Relaxed point defects in CuAlSTe (I212121)

Each is one defect in a periodic cell, named by the atoms that it adds and removes. Nearby atoms may have rearranged, and its site needn't be the most stable one. Unless it was free, the lattice is the bulk crystal's, which may come from another functional.

One S vacancy (Al12Cu12S11Te12, charge -2), loosely relaxed in r2SCAN:
47
Lattice="8.5331 2.838 5.6007 8.5331 -2.838 -5.6007 0 11.3519 0" pbc="T T T"
Cu 8.539 1.372 -3.915
Al 10.896 -1.287 -3.623
Cu 8.988 6.88 -3.517
S 6.954 5.64 -2.867
S 12.738 0.077 -2.762
S 4.324 2.84 -2.807
S 10.055 2.838 -2.807
S 4.336 8.515 -2.804
S 6.957 0.035 -2.743
Cu 8.998 10.153 -2.097
Al 10.891 6.963 -1.993
Cu 2.854 4.367 -1.785
Cu 8.539 4.304 -1.697
Cu 14.242 4.285 -1.68
Al 5.721 7.112 -1.598
Cu 2.945 9.977 -1.588
Al 5.56 1.396 -1.47
Al 11.409 1.445 -1.54
Cu 14.243 9.996 -1.522
Te 12.619 8.468 -0.226
Te 7.274 8.648 -0.196
Te 1.451 3.029 -0.103
Te 1.434 8.539 -0.051
Te 7.113 2.892 -0.02
Te 12.848 2.911 0.037
Te 4.314 5.601 -0.045
Te 15.649 5.625 0.007
Te 9.969 11.326 0.041
Te 9.982 5.488 0.094
Te 15.811 11.221 0.186
Te 4.092 11.399 0.213
Al 2.875 7.07 1.529
Al 8.511 7.058 1.49
Al 14.092 7.119 1.455
Cu 5.709 9.869 1.516
Al 8.51 1.422 1.604
Al 14.255 1.402 1.59
Cu 11.48 9.891 1.58
Cu 5.71 4.231 1.673
Cu 11.387 4.149 1.776
S 9.819 8.541 2.699
S 7.171 5.676 2.796
S 4.202 8.437 2.752
S 7.145 11.353 2.794
S 9.818 2.81 2.89
Al 8.511 9.931 3.983
Al 8.514 4.295 4.1

One S vacancy (Al12Cu12S11Te12, charge -1, atomic moments summing to 0.6 μB), relaxed in r2SCAN:
47
Lattice="8.5331 2.838 5.6007 8.5331 -2.838 -5.6007 0 11.3519 0" pbc="T T T"
Cu 8.453 1.421 -3.906
Al 11.082 -1.383 -3.787
Cu 9.52 7.738 -3.701
S 6.856 5.569 -2.859
S 12.739 0.02 -2.773
S 6.856 0.11 -2.756
S 10.032 2.84 -2.805
S 12.738 5.655 -2.838
S 4.296 8.514 -2.807
Cu 9.519 9.293 -1.909
Al 11.081 7.06 -1.825
Cu 8.449 4.257 -1.703
Cu 14.219 4.266 -1.691
Cu 2.784 4.363 -1.692
Al 11.394 1.426 -1.585
Al 5.679 7.073 -1.629
Cu 2.857 9.924 -1.615
Al 5.504 1.448 -1.531
Cu 14.287 9.974 -1.542
Te 7.287 8.62 -0.251
Te 12.665 8.523 -0.152
Te 9.929 11.25 -0.101
Te 7.055 2.892 -0.016
Te 12.808 2.89 -0.003
Te 1.394 2.997 -0.014
Te 9.925 5.519 0.005
Te 4.275 5.623 -0.006
Te 15.587 5.618 0.008
Te 1.394 8.619 0.09
Te 4.134 11.342 0.141
Te 15.821 11.246 0.238
Al 8.483 1.375 1.519
Al 8.515 7.092 1.51
Al 14.038 7.067 1.518
Cu 5.755 9.893 1.536
Al 14.213 1.441 1.617
Al 2.859 7.089 1.573
Cu 11.39 9.943 1.603
Cu 5.688 4.247 1.679
Cu 11.317 4.153 1.683
S 9.803 2.775 2.823
S 7.182 5.677 2.793
S 12.706 5.677 2.794
S 9.802 8.579 2.768
S 7.152 11.353 2.795
Al 8.516 4.265 4.079
Al 8.481 9.977 4.072

One Te vacancy (Al12Cu12S12Te11, charge +2), loosely relaxed in r2SCAN:
47
Lattice="8.5331 2.838 5.6007 8.5331 -2.838 -5.6007 0 11.3519 0" pbc="T T T"
Cu 8.657 6.953 -3.82
Cu 8.299 1.71 -3.552
S 10.089 2.825 -2.767
S 7.018 5.675 -2.789
S 12.692 5.71 -2.825
S 4.341 8.503 -2.806
S 6.999 0.025 -2.73
S 12.803 0.078 -2.738
S 10.067 8.498 -2.703
Cu 2.735 9.843 -1.787
Cu 8.555 4.267 -1.725
Al 5.643 1.501 -1.587
Cu 14.107 4.341 -1.635
Cu 8.478 9.914 -1.61
Cu 14.517 10.177 -1.604
Al 11.373 1.413 -1.487
Al 5.625 7.042 -1.54
Al 11.41 7.069 -1.481
Te 3.993 0.094 -0.159
Te 12.956 8.63 -0.065
Te 7.168 2.879 -0.033
Te 12.783 2.93 0.041
Te 4.246 5.447 0.038
Te 15.728 5.491 -0.018
Te 9.921 5.607 0.019
Te 1.443 8.549 -0.01
Te 6.954 8.65 0.011
Te 10.021 11.156 -0.008
Te 15.919 11.441 0.186
Al 8.562 1.29 1.479
Al 14.31 7.067 1.505
Al 8.473 7.154 1.492
Al 14.207 1.449 1.593
Al 2.871 7.063 1.554
Cu 5.433 10.156 1.579
Cu 5.904 4.224 1.701
Cu 11.325 4.248 1.669
Cu 11.48 9.805 1.687
Al 3.312 1.07 2.044
S 9.778 2.798 2.716
S 12.866 5.716 2.712
S 7.12 5.835 2.833
S 9.819 8.528 2.754
S 7.158 11.355 2.77
Al 7.881 3.81 3.446
Cu 11.623 7.451 3.54
Al 8.512 9.937 4.032

One Te vacancy (Al12Cu12S12Te11, charge -2), loosely relaxed in r2SCAN:
47
Lattice="8.5331 2.838 5.6007 8.5331 -2.838 -5.6007 0 11.3519 0" pbc="T T T"
Al 10.865 -0.894 -3.974
Cu 8.517 7.164 -3.952
Cu 9.168 0.819 -3.927
S 6.997 -0.011 -2.765
S 4.388 2.836 -2.799
S 10.06 2.85 -2.788
S 7.036 5.676 -2.82
S 12.728 5.662 -2.803
S 4.353 8.497 -2.839
S 12.757 0.029 -2.742
S 10.021 8.505 -2.747
Cu 2.915 9.972 -1.66
Al 11.394 1.411 -1.576
Cu 8.561 4.274 -1.636
Cu 14.276 4.273 -1.628
Al 5.569 6.98 -1.585
Al 11.411 7.138 -1.591
Cu 8.465 9.869 -1.623
Cu 14.399 10.118 -1.594
Al 5.633 1.382 -1.527
Te 15.918 0.225 -0.063
Te 4.015 5.409 -0.131
Te 7.127 2.891 0.007
Te 12.784 2.917 0.026
Te 9.958 5.681 0.008
Te 1.433 8.601 -0.003
Te 6.906 8.58 -0.008
Te 12.973 8.559 -0.032
Te 9.944 11.246 -0.011
Te 3.988 0.211 0.094
Te 15.894 5.395 0.095
Al 14.276 1.41 1.545
Al 14.347 6.971 1.547
Al 2.854 7.061 1.545
Al 8.428 7.136 1.54
Al 8.56 1.411 1.603
Cu 5.622 4.295 1.613
Cu 11.427 9.873 1.591
Cu 5.512 10.092 1.603
Cu 11.333 4.296 1.694
S 7.141 5.702 2.727
S 9.827 8.517 2.743
S 9.897 2.803 2.793
S 7.184 11.333 2.813
Cu 10.73 6.5 3.924
Al 9.045 4.781 3.984
Al 8.536 9.898 4.047

One Te vacancy (Al12Cu12S12Te11, charge +1, atomic moments summing to 0.5 μB), loosely relaxed in r2SCAN:
47
Lattice="8.5331 2.838 5.6007 8.5331 -2.838 -5.6007 0 11.3519 0" pbc="T T T"
Cu 8.657 6.97 -3.817
Cu 8.317 1.681 -3.58
S 10.077 2.807 -2.774
S 7.048 5.68 -2.772
S 12.684 5.656 -2.815
S 4.352 8.49 -2.809
S 7 0.024 -2.727
S 12.813 0.092 -2.749
S 10.027 8.498 -2.71
Cu 2.752 9.836 -1.791
Cu 8.57 4.252 -1.702
Al 5.616 1.477 -1.591
Cu 14.118 4.307 -1.63
Cu 8.46 9.868 -1.594
Cu 14.558 10.21 -1.569
Al 11.393 1.393 -1.517
Al 5.648 7.056 -1.53
Al 11.427 7.116 -1.531
Te 3.865 0.213 -0.238
Te 7.163 2.857 -0.044
Te 12.769 2.915 0.045
Te 4.24 5.463 0.02
Te 15.73 5.516 -0.024
Te 9.932 5.645 0.01
Te 1.439 8.54 -0.011
Te 12.98 8.625 -0.044
Te 10.008 11.165 -0.028
Te 6.883 8.689 0.059
Te 15.958 0.137 0.203
Al 8.566 1.3 1.477
Al 14.326 7.085 1.526
Al 8.452 7.172 1.474
Al 14.209 1.449 1.599
Al 2.859 7.045 1.554
Cu 5.268 10.287 1.611
Cu 5.892 4.216 1.685
Cu 11.31 4.254 1.666
Cu 11.473 9.819 1.662
Al 3.581 12.175 2.274
S 9.771 2.805 2.707
S 12.876 5.722 2.692
S 9.828 8.52 2.741
S 7.12 5.836 2.807
S 7.182 11.361 2.779
Al 7.823 3.773 3.401
Cu 11.623 7.441 3.514
Al 8.529 9.934 4.016

One Te vacancy (Al12Cu12S12Te11, charge -1, atomic moments summing to 0.6 μB), loosely relaxed in r2SCAN:
47
Lattice="8.5331 2.838 5.6007 8.5331 -2.838 -5.6007 0 11.3519 0" pbc="T T T"
Cu 9.379 0.833 -4.626
Cu 8.528 7.174 -3.947
S 10.064 2.77 -2.853
S 6.975 -0.065 -2.767
S 12.733 0.03 -2.751
S 4.41 2.812 -2.775
S 7.041 5.673 -2.819
S 12.717 5.677 -2.803
S 4.303 8.483 -2.82
S 10.021 8.594 -2.797
Cu 8.596 4.229 -1.673
Cu 2.863 9.999 -1.652
Cu 14.258 4.286 -1.64
Al 5.566 6.978 -1.602
Al 11.4 7.184 -1.612
Cu 8.464 9.878 -1.616
Cu 14.369 10.077 -1.606
Al 5.689 1.374 -1.543
Al 11.392 1.419 -1.536
Cu 2.01 3.78 -1.18
Te 4.038 5.404 -0.101
Te 15.852 0.192 -0.048
Te 7.148 2.895 0.01
Te 12.783 2.934 0.031
Te 9.963 5.686 -0.029
Te 12.971 8.547 -0.017
Te 1.421 8.595 0.007
Te 6.906 8.575 -0.011
Te 9.935 11.256 0.029
Te 4.057 0.17 0.076
Te 15.883 5.392 0.077
Al 2.503 1.879 1.519
Al 8.435 7.13 1.516
Al 14.218 1.394 1.577
Al 8.583 1.47 1.64
Cu 5.646 4.271 1.629
Al 14.341 6.959 1.576
Al 2.852 7.062 1.561
Cu 11.402 9.827 1.61
Cu 5.55 10.071 1.629
Cu 11.362 4.323 1.695
S 7.154 5.708 2.751
S 9.825 8.465 2.788
S 7.201 11.353 2.814
S 9.886 2.927 2.857
Al 8.534 9.905 4.043
Al 8.878 4.769 4.111

One Al vacancy (Al11Cu12S12Te12, charge -3), relaxed in r2SCAN:
47
Lattice="8.5331 2.838 5.6007 8.5331 -2.838 -5.6007 0 11.3519 0" pbc="T T T"
Cu 8.424 1.469 -3.957
Cu 8.658 7.002 -3.97
S 7.021 -0.041 -2.76
S 12.664 0.057 -2.812
S 4.335 2.793 -2.807
S 10.052 2.856 -2.828
S 6.978 5.681 -2.842
S 12.763 5.676 -2.79
S 4.341 8.498 -2.779
S 10.054 8.517 -2.775
Cu 8.531 4.299 -1.752
Cu 2.87 4.199 -1.699
Cu 14.199 10.033 -1.74
Al 5.676 1.409 -1.571
Al 11.325 1.45 -1.551
Cu 14.33 4.35 -1.559
Al 5.69 7.073 -1.551
Al 11.431 7.095 -1.574
Cu 2.746 9.87 -1.572
Cu 8.56 9.929 -1.59
Te 7.12 2.941 -0.07
Te 9.962 5.593 -0.056
Te 15.796 5.767 -0.061
Te 1.286 8.41 -0.098
Te 1.403 2.915 0.037
Te 12.84 2.892 -0.009
Te 4.25 5.613 0.028
Te 7.13 8.541 0.045
Te 12.835 8.591 -0.017
Te 4.235 11.273 -0.021
Te 15.663 11.259 0.034
Te 9.955 11.312 0.073
Al 14.26 6.986 1.492
Al 2.799 7.221 1.509
Al 2.835 1.416 1.571
Al 8.393 1.403 1.611
Al 14.224 1.387 1.594
Cu 11.361 4.214 1.642
Al 8.671 7.12 1.631
Cu 5.729 4.277 1.658
Cu 11.364 9.823 1.706
Cu 5.732 9.997 1.683
S 9.822 2.835 2.79
S 7.231 5.684 2.808
S 9.958 8.415 2.837
S 7.083 11.47 2.796
Al 8.528 4.256 4.052

One Al vacancy (Al11Cu12S12Te12, charge -2, atomic moments summing to 0.7 μB), relaxed in r2SCAN:
47
Lattice="8.5331 2.838 5.6007 8.5331 -2.838 -5.6007 0 11.3519 0" pbc="T T T"
Cu 8.454 1.447 -3.956
Cu 8.632 7.019 -3.957
S 7.037 -0.024 -2.766
S 12.669 0.053 -2.819
S 4.371 2.785 -2.839
S 10.04 2.847 -2.797
S 6.993 5.699 -2.809
S 12.737 5.687 -2.814
S 4.338 8.51 -2.783
S 10.049 8.501 -2.776
Cu 2.895 4.187 -1.736
Cu 8.513 4.283 -1.715
Cu 14.191 10.031 -1.744
Al 5.659 1.381 -1.566
Cu 14.356 4.39 -1.595
Al 11.415 7.086 -1.555
Cu 2.684 9.827 -1.607
Cu 8.578 9.946 -1.597
Al 11.364 1.461 -1.546
Al 5.691 7.102 -1.535
Te 7.085 2.916 -0.056
Te 1.216 8.369 -0.06
Te 1.434 2.909 0.024
Te 12.881 2.951 -0.01
Te 4.254 5.61 0.011
Te 9.953 5.579 -0.039
Te 15.858 5.793 -0.039
Te 7.144 8.569 0.04
Te 12.828 8.589 -0.02
Te 4.177 11.216 -0.031
Te 15.649 11.266 0.027
Te 9.988 11.322 0.065
Al 14.266 7.05 1.516
Al 2.8 7.158 1.53
Al 2.829 1.408 1.578
Al 8.395 1.389 1.597
Al 14.237 1.401 1.588
Cu 11.355 4.212 1.65
Al 8.67 7.126 1.623
Cu 5.724 4.29 1.661
Cu 11.365 9.821 1.702
Cu 5.72 10.007 1.666
S 9.816 2.829 2.786
S 7.235 5.691 2.807
S 9.965 8.411 2.833
S 7.075 11.465 2.786
Al 8.53 4.26 4.057

One interstitial S atom (Al12Cu12S13Te12, charge -2), loosely relaxed in r2SCAN:
49
Lattice="8.5331 2.838 5.6007 8.5331 -2.838 -5.6007 0 11.3519 0" pbc="T T T"
Cu 7.951 1.137 -4.268
Cu 8.584 7.168 -3.936
S 6.913 -0.291 -2.753
S 7.512 2.839 -2.797
S 10.513 2.836 -2.802
S 6.911 5.967 -2.849
S 10.105 8.514 -2.801
S 12.774 -0.132 -2.669
Cu 14.053 4.076 -1.955
Al 5.899 1.639 -1.696
Cu 8.582 9.859 -1.665
Cu 2.791 4.241 -1.641
Al 11.435 7.087 -1.571
Al 5.601 7.23 -1.581
Cu 14.273 9.752 -1.611
Al 11.539 1.393 -1.543
Cu 2.821 9.958 -1.536
Cu 7.942 4.544 -1.326
Te 15.454 5.565 -0.433
Te 4.332 0.05 -0.082
Te 9.923 5.542 -0.123
Te 4.32 5.609 -0.056
Te 9.927 -0.001 -0.045
Te 1.398 8.517 0.044
Te 7.112 8.613 0.031
Te 15.644 11.25 -0.03
Te 12.852 2.904 0.055
Te 1.389 2.973 0.119
Te 12.863 8.462 0.082
Te 6.913 2.95 0.436
Al 3.006 7.119 1.543
Al 8.585 7.072 1.501
Cu 11.353 9.908 1.535
Al 14.136 1.284 1.58
Al 2.901 1.427 1.57
Al 8.593 1.488 1.621
Cu 11.324 4.273 1.641
Cu 5.741 10.111 1.611
Al 14.434 6.875 1.697
Cu 5.519 4.441 1.962
S 9.934 8.481 2.725
S 4.241 8.644 2.67
S 7.307 5.677 2.801
S 12.735 5.676 2.8
S 7.318 11.351 2.8
S 12.691 11.352 2.799
S 9.934 2.87 2.876
Al 8.594 9.864 3.979
Al 8.584 4.279 4.097

One interstitial Te atom (Al12Cu12S12Te13, charge -2), loosely relaxed in r2SCAN:
49
Lattice="8.5331 2.838 5.6007 8.5331 -2.838 -5.6007 0 11.3519 0" pbc="T T T"
Cu 8.517 7.019 -3.904
Cu 8.578 1.42 -3.838
S 6.898 5.624 -2.904
S 10.082 8.521 -2.778
S 7.003 0.125 -2.706
S 12.595 0.208 -2.75
S 4.415 2.811 -2.723
S 9.932 2.902 -2.69
S 12.645 5.558 -2.719
Al 5.424 7.015 -1.805
Cu 8.523 4.49 -1.675
Cu 8.534 10.03 -1.703
Cu 14.265 4.213 -1.557
Al 11.378 7.091 -1.551
Cu 2.837 10.084 -1.505
Al 5.761 1.501 -1.421
Al 11.238 1.478 -1.436
Cu 3.079 4.089 -1.431
Cu 13.847 10.522 -1.234
Te 7.101 8.306 -0.564
Te 7.166 3.113 -0.003
Te 1.422 8.567 0.046
Te 12.767 8.579 0.034
Te 1.461 2.871 0.13
Te 12.757 2.94 0.065
Te 4.332 5.643 0.137
Te 15.714 5.56 0.084
Te 9.918 5.765 0.09
Te 4.391 11.301 0.139
Te 9.856 11.281 0.107
Te 15.625 11.468 0.296
Cu 5.459 9.274 1.24
Al 14.207 7.004 1.518
Al 8.692 1.747 1.59
Al 2.776 7.064 1.625
Al 2.907 1.421 1.67
Cu 11.43 4.431 1.662
Al 8.54 7.343 1.734
Cu 11.319 9.849 1.737
Al 14.13 1.545 1.778
Cu 5.771 4.31 1.811
S 7.469 9.201 2.23
S 12.646 11.445 2.783
S 10.051 3.07 2.887
S 7.265 5.688 2.899
S 10.256 8.325 3.055
Te 7.13 12.043 3.199
Al 8.634 9.805 4.006
Al 8.528 4.266 4.138

One interstitial Te atom (Al12Cu12S12Te13, charge -1, atomic moments summing to 0.6 μB), loosely relaxed in r2SCAN:
49
Lattice="8.5331 2.838 5.6007 8.5331 -2.838 -5.6007 0 11.3519 0" pbc="T T T"
Cu 8.524 7.051 -3.937
Cu 8.566 1.393 -3.805
S 6.937 5.66 -2.899
S 12.55 0.228 -2.782
S 4.457 2.776 -2.755
S 10.057 8.508 -2.784
S 7.016 0.033 -2.722
S 9.917 2.916 -2.696
S 12.649 5.576 -2.693
Al 5.462 7.009 -1.769
Cu 8.514 4.473 -1.653
Cu 8.544 9.97 -1.684
Cu 14.247 4.231 -1.557
Cu 2.85 10.076 -1.558
Al 5.778 1.446 -1.45
Al 11.351 7.084 -1.53
Al 11.207 1.49 -1.442
Cu 3.123 4.034 -1.448
Cu 13.774 10.492 -1.28
Te 7.047 8.374 -0.435
Te 7.14 3.084 0
Te 1.465 8.569 0.038
Te 1.457 2.901 0.125
Te 12.732 2.958 0.055
Te 15.702 5.516 0.111
Te 4.308 5.622 0.12
Te 9.899 5.747 0.102
Te 12.741 8.576 0.058
Te 4.361 11.304 0.129
Te 9.853 11.265 0.116
Te 15.644 0.094 0.162
Cu 5.496 9.417 1.375
Al 14.233 7.028 1.529
Al 8.663 1.725 1.577
Al 2.801 7.06 1.642
Al 2.869 1.424 1.656
Al 14.127 1.516 1.69
Cu 11.407 4.418 1.674
Al 8.52 7.411 1.691
Cu 5.766 4.323 1.793
Cu 11.32 9.857 1.758
S 7.58 9.405 2.277
S 12.703 11.43 2.78
S 9.997 3.05 2.885
S 7.243 5.766 2.851
S 10.29 8.256 3.037
Te 7.075 12.004 3.232
Al 8.542 4.371 4.088
Al 8.767 9.658 4.12

One interstitial Al atom (Al13Cu12S12Te12, charge +3), loosely relaxed in r2SCAN:
49
Lattice="8.5331 2.838 5.6007 8.5331 -2.838 -5.6007 0 11.3519 0" pbc="T T T"
Cu 8.645 7.197 -4.045
Cu 8.472 1.483 -3.898
S 6.932 5.634 -2.89
S 7.001 0.041 -2.78
S 10.042 2.81 -2.786
S 12.71 5.662 -2.823
S 4.289 8.528 -2.789
S 10.037 8.537 -2.797
S 12.756 -0.04 -2.738
S 4.211 2.696 -2.704
Cu 8.515 4.25 -1.723
Cu 14.273 4.34 -1.684
Cu 2.873 10.036 -1.689
Cu 8.53 9.98 -1.699
Cu 2.832 4.236 -1.617
Al 11.341 7.043 -1.63
Al 5.673 1.383 -1.472
Al 11.41 1.423 -1.525
Al 5.639 7.152 -1.539
Cu 14.238 9.92 -1.522
Te 1.461 8.547 -0.077
Te 15.642 0.084 0.032
Te 7.081 2.97 -0.005
Te 12.848 2.967 -0.025
Te 4.269 5.593 -0.003
Te 9.944 5.572 -0.047
Te 15.63 5.742 0.018
Te 7.121 8.62 -0.036
Te 9.94 11.287 0
Te 1.367 2.962 0.055
Te 12.723 8.543 0.069
Al 15.645 8.655 0.137
Te 4.258 11.249 0.075
Al 8.527 1.471 1.52
Al 8.502 7.062 1.483
Al 2.846 1.453 1.566
Cu 11.331 4.191 1.624
Al 2.854 7.034 1.61
Al 14.118 1.506 1.663
Cu 5.664 4.249 1.717
Al 13.986 6.949 1.725
Cu 5.72 9.893 1.694
Cu 11.328 9.981 1.691
S 9.923 8.416 2.728
S 9.856 2.837 2.799
S 7.183 5.709 2.793
S 7.214 11.332 2.823
Al 8.651 9.852 3.865
Al 8.605 4.344 3.965

One interstitial Al atom (Al13Cu12S12Te12, charge +2, atomic moments summing to 0.6 μB), loosely relaxed in r2SCAN:
49
Lattice="8.5331 2.838 5.6007 8.5331 -2.838 -5.6007 0 11.3519 0" pbc="T T T"
Cu 8.692 7.252 -4.045
Cu 8.512 1.393 -3.884
S 6.946 5.637 -2.875
S 6.987 0.018 -2.766
S 12.723 0.012 -2.765
S 10.025 2.824 -2.796
S 12.72 5.655 -2.806
S 4.3 8.511 -2.795
S 10.064 8.569 -2.771
S 4.227 2.73 -2.736
Cu 2.836 4.26 -1.65
Cu 8.512 4.272 -1.727
Cu 14.249 4.27 -1.685
Cu 2.888 10.016 -1.686
Cu 8.523 9.976 -1.676
Al 5.654 7.12 -1.554
Al 11.358 7.056 -1.611
Cu 14.209 9.972 -1.572
Al 5.662 1.402 -1.496
Al 11.366 1.428 -1.539
Te 15.637 0.11 0.026
Te 1.41 2.942 0.029
Te 12.796 2.946 -0.016
Te 7.094 2.958 -0.015
Te 4.275 5.586 -0.005
Te 9.934 5.589 -0.041
Te 15.638 5.577 0.031
Te 1.495 8.561 -0.04
Te 7.109 8.602 -0.031
Te 9.94 11.284 0.006
Te 12.716 8.558 0.056
Al 15.646 8.731 0.128
Te 4.27 11.256 0.065
Al 8.507 1.442 1.526
Al 8.519 7.091 1.509
Al 2.861 1.457 1.565
Cu 11.309 4.204 1.646
Al 14.055 6.933 1.639
Al 2.868 7.04 1.603
Al 14.109 1.499 1.654
Cu 5.684 4.253 1.7
Cu 5.715 9.894 1.697
Cu 11.323 9.963 1.699
S 9.85 2.815 2.802
S 7.2 5.694 2.78
S 9.88 8.468 2.773
S 7.188 11.354 2.81
Al 8.611 4.334 3.963
Al 8.56 9.862 3.986

S in place of one Cu atom (Al12Cu11S13Te12, charge +1), loosely relaxed in r2SCAN:
48
Lattice="8.5331 2.838 5.6007 8.5331 -2.838 -5.6007 0 11.3519 0" pbc="T T T"
Cu 8.994 1.571 -4.005
Cu 8.61 7.03 -3.837
S 6.345 0.081 -2.944
S 12.73 -0.046 -2.783
S 7.023 5.656 -2.77
S 10.202 2.999 -2.743
S 10.155 8.361 -2.724
S 8.358 -0.042 -2.613
Cu 8.568 4.326 -1.663
Cu 2.787 4.383 -1.692
Al 11.372 1.383 -1.592
Cu 14.302 4.186 -1.576
Al 11.493 6.999 -1.555
Cu 2.837 9.92 -1.629
Cu 14.263 9.974 -1.596
Al 5.704 7.078 -1.517
Al 5.42 1.57 -1.428
Te 7.226 8.642 -0.16
Te 1.553 2.817 -0.052
Te 7.161 2.87 -0.055
Te 12.739 2.853 -0.002
Te 4.304 5.563 0.023
Te 9.987 5.585 0.041
Te 12.844 8.546 0.016
Te 1.449 8.556 0.046
Te 9.93 11.176 -0.034
Te 15.711 5.518 0.124
Te 4.279 11.203 0.077
Te 15.69 11.252 0.118
Al 13.931 1.157 1.509
Al 8.431 7.076 1.506
Al 8.546 1.361 1.571
Cu 5.721 4.143 1.646
Al 14.236 7.073 1.608
Al 3.011 7.155 1.577
Cu 5.865 9.847 1.646
Al 2.859 1.289 1.669
Cu 11.356 4.202 1.698
Cu 11.282 9.725 1.676
S 9.848 2.795 2.83
S 7.162 5.621 2.799
S 12.737 5.758 2.805
S 4.376 8.483 2.84
S 9.74 8.476 2.817
S 12.693 11.178 2.841
S 7.191 11.351 2.847
Al 8.493 4.228 4.049
Al 8.495 9.925 4.105

S in place of one Al atom (Al11Cu12S13Te12, charge +1, atomic moments summing to 1.6 μB), relaxed in r2SCAN:
48
Lattice="8.5331 2.838 5.6007 8.5331 -2.838 -5.6007 0 11.3519 0" pbc="T T T"
Cu 8.482 7.162 -3.892
Cu 8.487 1.288 -3.845
S 4.378 2.743 -2.852
S 12.652 0.095 -2.838
S 10.009 2.849 -2.843
S 6.985 5.733 -2.779
S 12.773 5.692 -2.791
S 4.317 8.523 -2.807
S 10.035 8.522 -2.781
S 7.007 -0.084 -2.728
Cu 2.924 4.133 -1.765
Cu 14.201 10.103 -1.818
Cu 8.482 4.258 -1.747
Cu 14.306 4.304 -1.661
Cu 2.758 9.928 -1.685
Al 11.333 1.479 -1.561
Al 11.396 7.09 -1.567
Cu 8.568 9.943 -1.609
Al 5.684 1.378 -1.538
Al 5.673 7.154 -1.521
Te 7.074 2.963 -0.055
Te 9.954 5.528 -0.11
Te 12.894 8.616 -0.094
Te 1.421 2.943 -0.024
Te 12.832 2.949 -0.026
Te 4.221 5.616 -0.032
Te 7.127 8.617 0.046
Te 4.177 11.248 0.003
Te 9.951 11.333 0.033
Te 15.623 11.303 -0.015
Te 1.359 8.645 0.086
Te 15.611 5.537 0.178
Al 8.628 7.061 1.496
Al 8.418 1.438 1.578
Al 14.199 1.414 1.562
Al 2.804 1.451 1.574
Cu 11.336 4.228 1.624
Cu 5.675 4.31 1.638
Al 2.868 7.126 1.588
Al 14.168 7.163 1.635
Cu 11.452 9.916 1.56
Cu 5.692 10.008 1.686
S 10.242 8.254 2.474
S 7.004 11.528 2.714
S 9.826 2.851 2.774
S 7.217 5.71 2.769
Al 8.522 4.278 4.023
S 9.009 9.417 4.728

Te in place of one Cu atom (Al12Cu11S12Te13, charge +3), loosely relaxed in r2SCAN:
48
Lattice="8.5331 2.838 5.6007 8.5331 -2.838 -5.6007 0 11.3519 0" pbc="T T T"
Cu 8.489 1.355 -3.903
Cu 8.566 7.107 -3.904
S 6.637 0.258 -2.936
S 10.37 8.248 -2.863
S 12.79 -0.003 -2.765
S 10.002 2.833 -2.83
S 7.037 5.678 -2.794
Te 8.521 9.983 -2.253
Al 11.376 1.432 -1.659
Cu 14.259 4.173 -1.655
Cu 8.557 4.282 -1.696
Al 5.621 7.054 -1.652
Cu 2.799 9.929 -1.661
Cu 2.825 4.413 -1.621
Cu 14.305 9.937 -1.639
Al 5.493 1.606 -1.466
Al 11.603 6.935 -1.441
Te 7.136 2.948 -0.017
Te 12.677 2.933 -0.037
Te 9.964 5.582 0
Te 15.621 5.553 0.024
Te 7.034 8.542 -0.015
Te 1.403 8.585 0.008
Te 12.873 8.609 0.029
Te 4.289 11.224 -0.028
Te 10.007 11.283 0.016
Te 1.482 2.925 0.095
Te 4.319 5.611 0.062
Te 15.667 11.328 0.083
Al 14.026 1.407 1.498
Al 3.003 1.392 1.57
Al 8.474 1.452 1.59
Al 2.831 7.1 1.567
Al 8.571 7.057 1.573
Al 14.231 7.085 1.602
Cu 5.749 4.237 1.711
Cu 11.333 4.27 1.726
Cu 11.349 9.829 1.686
Cu 5.714 9.945 1.705
S 9.863 2.821 2.82
S 7.232 5.658 2.816
S 12.748 5.785 2.818
S 4.298 8.423 2.789
S 9.815 8.52 2.818
S 7.19 11.348 2.812
S 12.78 11.328 2.786
Al 8.585 4.275 4.062
Al 8.493 9.925 4.081

Te in place of one Cu atom (Al12Cu11S12Te13, charge +1), loosely relaxed in r2SCAN:
48
Lattice="8.5331 2.838 5.6007 8.5331 -2.838 -5.6007 0 11.3519 0" pbc="T T T"
Cu 8.473 1.309 -3.871
Cu 8.546 6.91 -3.901
S 6.543 0.315 -2.999
S 10.265 8.113 -2.941
S 10.02 2.814 -2.824
S 6.973 5.643 -2.758
S 4.278 8.487 -2.765
Te 9.201 -0.813 -2.317
Al 11.409 1.377 -1.658
Cu 8.572 4.289 -1.706
Cu 2.781 4.433 -1.687
Cu 14.282 4.192 -1.623
Cu 2.83 9.979 -1.647
Cu 14.302 9.995 -1.595
Al 5.433 1.576 -1.529
Al 11.518 6.903 -1.488
Al 5.699 7.124 -1.515
Te 7.13 2.893 -0.069
Te 12.728 2.903 -0.053
Te 1.44 2.942 -0.035
Te 4.297 5.587 0.015
Te 9.936 5.564 0.037
Te 1.444 8.543 -0.018
Te 7.164 8.637 -0.045
Te 12.821 8.581 -0.02
Te 4.236 11.303 0.038
Te 15.621 5.603 0.061
Te 15.692 11.293 0.132
Te 10.115 11.29 0.187
Al 14.071 1.407 1.541
Al 8.465 7.089 1.534
Al 8.388 1.418 1.62
Cu 5.795 4.246 1.639
Al 2.86 7.056 1.566
Al 14.161 7.092 1.611
Cu 5.683 9.861 1.644
Al 2.891 1.471 1.652
Cu 11.32 4.185 1.685
Cu 11.442 9.729 1.826
S 9.801 2.785 2.817
S 4.33 2.862 2.798
S 7.201 5.653 2.817
S 12.673 5.784 2.792
S 4.274 8.387 2.802
S 9.757 8.526 2.813
S 7.107 11.332 2.828
Al 8.517 4.244 4.056
Al 8.457 9.943 4.071
